Relaxed structures from a DFT study of atomic H adsorbed on Si-terminated tetragonal MoSi2(112) precovered with 7.3 Si per nm²

They can include metastable forms and reference structures, such as a clean host or a free molecule. Learned potentials proposed many of the starting structures, and made any amorphous part.

A slab (HMo24Si69), relaxed in rev-vdW-DF2 with the first 48 atoms held:
94
Lattice="12.8556 0 0 -3.222 9.6417 0 0 0 25" pbc="T T F"
Si 3.178 3.18 6
Si 9.606 3.18 6
Si -0.039 6.394 6
Si 6.389 6.394 6
Si 3.172 9.608 6
Si 9.6 9.608 6
Si 5.609 2.397 6.673
Si 12.036 2.397 6.673
Si 2.392 5.611 6.673
Si 8.82 5.611 6.673
Si -0.825 8.825 6.673
Si 5.603 8.825 6.673
Mo 1.581 1.583 7.321
Mo 8.009 1.583 7.321
Mo 4.793 4.797 7.321
Mo 11.22 4.797 7.321
Mo 1.576 8.011 7.321
Mo 8.004 8.011 7.321
Si 3.982 0.769 7.968
Si 10.41 0.769 7.968
Si 0.765 3.983 7.968
Si 7.193 3.983 7.968
Si 3.977 7.197 7.968
Si 10.404 7.197 7.968
Si 3.196 3.199 8.641
Si 9.624 3.199 8.641
Si -0.02 6.413 8.641
Si 6.407 6.413 8.641
Si 3.191 9.627 8.641
Si 9.619 9.627 8.641
Mo 5.597 2.385 9.289
Mo 12.024 2.385 9.289
Mo 2.38 5.599 9.289
Mo 8.808 5.599 9.289
Mo -0.836 8.813 9.289
Mo 5.591 8.813 9.289
Si 1.57 1.571 9.937
Si 7.997 1.571 9.937
Si 4.781 4.785 9.937
Si 11.209 4.785 9.937
Si 1.564 7.999 9.937
Si 7.992 7.999 9.937
Si 4 0.787 10.609
Si 10.428 0.787 10.609
Si 0.784 4.001 10.609
Si 7.212 4.001 10.609
Si 3.995 7.215 10.609
Si 10.423 7.215 10.609
Mo 3.184 3.183 11.264
Mo 9.601 3.179 11.287
Mo -0.027 6.395 11.318
Mo 6.393 6.403 11.295
Mo 3.17 9.624 11.277
Mo 9.606 9.617 11.282
Si 2.378 5.577 11.894
Si -0.833 8.829 11.879
Si 5.615 2.383 11.955
Si 12.015 2.375 11.984
Si 8.812 5.598 11.957
Si 5.574 8.832 11.981
Si 1.601 1.571 12.498
Si 4.773 4.816 12.543
Si 11.212 4.806 12.506
Si 8.025 8.025 12.522
Si 8.012 1.539 12.609
Si 1.579 8.023 12.618
Mo 3.997 0.794 13.192
Mo 3.948 7.228 13.19
Mo -2.397 7.26 13.18
Mo 10.503 0.81 13.271
Mo 0.802 3.965 13.276
Mo 7.236 4.065 13.316
Si 3.224 3.225 13.778
Si 9.619 3.209 13.809
Si 6.399 6.483 13.795
Si -3.171 9.598 13.845
Si 3.152 9.602 13.836
Si -0.081 6.339 13.899
Si -0.571 8.626 14.433
Si 2.212 5.856 14.454
Si 8.786 5.808 14.643
Si 1.367 1.79 14.952
Si 7.373 1.981 15.008
Si 11.937 2.199 14.994
Si 5.105 4.304 14.972
Si -1.429 4.46 15.005
Si 7.834 8.113 15.033
Si 5.193 8.101 15.202
Si 5.02 1.911 15.285
Si 9.245 0.642 15.529
Si 3.961 6.189 15.969
Si 10.578 6.5 15.976
Si 3.129 0.61 16.067
H 9.873 0.804 16.888

A slab (HMo24Si69), relaxed in rev-vdW-DF2 with the first 48 atoms held:
94
Lattice="12.8556 0 0 -3.222 9.6417 0 0 0 25" pbc="T T F"
Si 3.178 3.18 6
Si 9.606 3.18 6
Si -0.039 6.394 6
Si 6.389 6.394 6
Si 3.172 9.608 6
Si 9.6 9.608 6
Si 5.609 2.397 6.673
Si 12.036 2.397 6.673
Si 2.392 5.611 6.673
Si 8.82 5.611 6.673
Si -0.825 8.825 6.673
Si 5.603 8.825 6.673
Mo 1.581 1.583 7.321
Mo 8.009 1.583 7.321
Mo 4.793 4.797 7.321
Mo 11.22 4.797 7.321
Mo 1.576 8.011 7.321
Mo 8.004 8.011 7.321
Si 3.982 0.769 7.968
Si 10.41 0.769 7.968
Si 0.765 3.983 7.968
Si 7.193 3.983 7.968
Si 3.977 7.197 7.968
Si 10.404 7.197 7.968
Si 3.196 3.199 8.641
Si 9.624 3.199 8.641
Si -0.02 6.413 8.641
Si 6.407 6.413 8.641
Si 3.191 9.627 8.641
Si 9.619 9.627 8.641
Mo 5.597 2.385 9.289
Mo 12.024 2.385 9.289
Mo 2.38 5.599 9.289
Mo 8.808 5.599 9.289
Mo -0.836 8.813 9.289
Mo 5.591 8.813 9.289
Si 1.57 1.571 9.937
Si 7.997 1.571 9.937
Si 4.781 4.785 9.937
Si 11.209 4.785 9.937
Si 1.564 7.999 9.937
Si 7.992 7.999 9.937
Si 4 0.787 10.609
Si 10.428 0.787 10.609
Si 0.784 4.001 10.609
Si 7.212 4.001 10.609
Si 3.995 7.215 10.609
Si 10.423 7.215 10.609
Mo 3.181 3.183 11.262
Mo 9.604 3.191 11.267
Mo -0.029 6.394 11.332
Mo 6.398 6.402 11.294
Mo 3.174 9.621 11.273
Mo 9.607 9.61 11.274
Si 5.604 2.378 11.949
Si 12.024 2.377 11.95
Si 2.383 5.6 11.933
Si -0.85 8.818 11.899
Si 5.589 8.843 11.923
Si 8.81 5.58 11.973
Si 1.585 1.544 12.54
Si 4.775 4.804 12.528
Si 8.02 8.034 12.501
Si 7.996 1.557 12.556
Si 11.215 4.798 12.566
Si 1.602 8.017 12.648
Mo 3.995 0.802 13.195
Mo 10.422 0.805 13.176
Mo 4.022 7.262 13.211
Mo 0.863 3.971 13.268
Mo 7.232 4.028 13.284
Mo 10.408 7.245 13.257
Si 3.235 3.196 13.764
Si 9.636 3.166 13.799
Si 6.353 6.37 13.814
Si 3.141 9.608 13.847
Si 0.016 6.341 13.905
Si 9.585 9.617 13.857
Si -0.507 8.612 14.432
Si 2.422 5.647 14.563
Si 5.741 8.658 14.589
Si 8.661 5.652 14.743
Si 7.349 2.005 14.949
Si -1.164 3.969 14.925
Si 1.146 1.831 14.982
Si 5.027 4.357 15.012
Si 8.047 7.913 15.117
Si 4.986 1.955 15.326
Si 11.547 1.682 15.445
Si 10.772 6.011 15.566
Si 9.315 0.933 15.804
Si 3.037 0.692 15.969
Si 4.092 6.407 15.978
H -1.83 6.757 16.843
